Relaxed structures from a DFT study of a free-standing (011) film of 8 cation layers cut from polar orthorhombic (Pca21) Hf0.5Zr0.5O2; polar axis c, Hf and Zr in alternate planes, with 3 H2O taken up on each face per 37 Å² cell

They can include metastable forms, forms that only their symmetry keeps from distorting, and reference structures, such as a clean host or a free molecule. Many lattices were held, and may come from another functional. Learned potentials proposed many of the starting structures, and made any amorphous part.

A film (12 H, 8 Hf, 38 O and 8 Zr atoms), relaxed in r2SCAN+rVV10:
66
Lattice="5.2481 0 0 0.0182 7.1418 0 0 0 31.4" pbc="T T F"
H 0.321 3.359 7.013
H 4.465 5.737 7.505
H 1.284 5.62 7.611
O 0.31 3.997 7.73
O 1.526 6.563 7.772
H 2.538 6.58 7.839
O 4.1 6.447 8.058
H 3.371 1.754 8.5
H 3.523 5.076 9.022
O 4.003 1.725 9.227
O 1.372 1.731 9.44
Hf 0.193 0.045 9.488
O 3.457 4.417 9.746
Zr 0.192 3.421 9.756
O 0.828 5.299 10
O 3.995 6.952 10.98
Hf 2.775 1.67 11.127
O 1.345 0.131 11.356
Zr 2.447 5.418 11.386
O 4.484 2.757 11.499
O 1.7 3.369 11.554
O 3.808 5.091 12.9
Zr 5.053 7.05 13.004
O 3.234 1.06 13.095
O 1.186 5.39 13.101
Hf 0.135 3.551 13.213
O 0.667 1.578 13.624
O 4.067 3.335 14.741
Zr 2.461 1.717 14.929
O 1.464 3.59 14.863
Hf 2.789 5.198 14.859
O 4.488 6.485 14.921
O 1.846 6.893 15.364
O 3.766 1.526 16.525
O 1.153 1.79 16.677
Zr 5.066 3.412 16.727
O 3.297 4.657 16.75
Hf 0.126 7.113 16.702
O 0.696 5.155 17.119
O 4.004 6.873 18.255
Hf 2.722 1.616 18.422
O 1.344 0.029 18.477
O 4.439 2.851 18.586
Zr 2.41 5.301 18.565
O 1.765 3.319 18.886
O 3.784 5.098 20.12
Zr 5.042 6.978 20.127
O 3.242 1.018 20.315
O 1.117 5.363 20.265
Hf 0.09 3.506 20.41
O 0.671 1.516 20.758
O 3.912 3.2 21.809
O 1.409 3.578 22.004
Zr 2.396 1.77 22.101
Hf 2.841 5.019 22.075
O 4.546 6.412 22.159
O 1.88 6.826 22.524
H 0.919 6.65 22.622
H 4.324 7.123 22.827
O 3.759 1.276 23.673
H 0.046 1.688 23.9
O 1.028 1.903 23.999
O 3.05 4.691 24.017
H 1.059 2.85 24.194
H 3.338 0.777 24.384
H 3.638 4.03 24.387

A film (12 H, 8 Hf, 38 O and 8 Zr atoms), relaxed in r2SCAN+rVV10:
66
Lattice="5.2481 0 0 0.0182 7.1418 0 0 0 31.5" pbc="T T F"
H 3.615 3.277 7.026
H 4.886 7.026 7.017
O 2.723 2.986 7.271
H 1.084 3.594 7.3
O 0.194 3.862 7.633
H 0.15 4.868 7.584
O 5.244 6.505 7.739
H 2.878 2.346 7.994
H 3.045 4.43 8.881
O 4.058 1.671 9.432
O 1.387 1.725 9.49
Hf 0.149 0.085 9.636
O 3.546 4.549 9.699
Zr 0.156 3.35 9.905
O 0.93 5.268 9.922
Hf 2.817 1.644 11.136
O 4.012 6.892 11.125
O 1.37 0.107 11.417
Zr 2.437 5.382 11.418
O 4.393 2.928 11.617
O 1.662 3.345 11.563
O 3.754 5.114 13.028
O 1.15 5.37 13.139
Zr 5.045 7.04 13.122
O 3.264 1.109 13.165
Hf 0.109 3.566 13.323
O 0.672 1.597 13.67
O 4.069 3.35 14.857
Zr 2.458 1.722 14.99
O 1.465 3.596 14.952
Hf 2.769 5.206 14.953
O 4.461 6.51 15.024
O 1.809 6.908 15.403
O 3.744 1.535 16.615
O 1.138 1.794 16.758
Zr 5.06 3.422 16.83
O 3.296 4.682 16.847
Hf 0.109 7.13 16.795
O 0.696 5.173 17.191
O 3.993 6.889 18.35
Hf 2.704 1.628 18.506
O 1.331 0.04 18.567
O 4.416 2.865 18.681
Zr 2.397 5.313 18.653
O 1.737 3.332 18.958
O 3.766 5.11 20.212
Zr 5.027 6.991 20.22
O 3.226 1.035 20.406
O 1.098 5.373 20.352
Hf 0.073 3.518 20.502
O 0.657 1.529 20.847
O 3.9 3.214 21.906
O 1.398 3.589 22.092
Zr 2.384 1.781 22.192
Hf 2.826 5.032 22.168
O 4.529 6.426 22.251
O 1.864 6.838 22.613
H 0.902 6.663 22.713
H 4.308 7.135 22.921
O 3.742 1.286 23.767
H 0.029 1.699 23.991
O 1.011 1.916 24.088
O 3.033 4.707 24.109
H 1.038 2.864 24.279
H 3.32 0.789 24.478
H 3.619 4.046 24.483

A film (12 H, 8 Hf, 38 O and 8 Zr atoms), relaxed in r2SCAN+rVV10:
66
Lattice="5.2481 0 0 0.0182 7.1418 0 0 0 31.4" pbc="T T F"
H 0.337 3.364 7.003
H 4.479 5.741 7.492
H 1.298 5.622 7.602
O 0.323 4.002 7.72
O 1.541 6.565 7.764
H 2.553 6.582 7.83
O 4.114 6.451 8.046
H 3.384 1.758 8.487
H 3.535 5.077 9.01
O 4.016 1.729 9.215
O 1.384 1.734 9.428
Hf 0.205 0.048 9.476
Zr 0.204 3.424 9.747
O 3.468 4.42 9.735
O 0.837 5.303 9.991
O 4.007 6.956 10.968
Hf 2.787 1.673 11.115
O 1.356 0.134 11.344
Zr 2.458 5.422 11.373
O 4.497 2.758 11.488
O 1.712 3.373 11.544
O 3.823 5.094 12.885
Zr 5.064 7.054 12.993
O 3.244 1.061 13.083
O 1.201 5.394 13.092
Hf 0.146 3.555 13.205
O 0.677 1.582 13.612
O 4.076 3.338 14.729
Hf 2.797 5.204 14.834
Zr 2.468 1.717 14.917
O 1.474 3.593 14.853
O 4.495 6.492 14.907
O 1.853 6.893 15.355
O 3.764 1.531 16.514
O 1.155 1.789 16.667
Zr 5.07 3.407 16.721
O 3.306 4.669 16.728
Hf 0.124 7.117 16.697
O 0.692 5.156 17.109
O 4.017 6.898 18.256
Hf 2.718 1.621 18.419
O 1.355 0.021 18.462
Zr 2.422 5.311 18.519
O 4.435 2.843 18.575
O 1.758 3.335 18.867
O 3.808 5.089 20.047
Zr 5.052 6.983 20.15
O 3.224 1.014 20.322
O 1.18 5.381 20.296
Hf 0.081 3.522 20.402
O 0.66 1.533 20.725
O 3.873 3.259 21.787
O 1.367 3.553 22
Hf 2.747 5.059 21.957
Zr 2.411 1.797 22.095
O 4.474 6.334 22.079
O 1.834 6.885 22.547
H 4.436 7.007 22.791
H 1.541 6.791 23.46
O 3.82 1.343 23.648
H 0.076 1.746 23.876
O 1.073 1.893 24.028
O 2.846 4.821 23.956
H 1.163 2.828 24.265
H 3.458 0.857 24.397
H 3.54 4.292 24.355
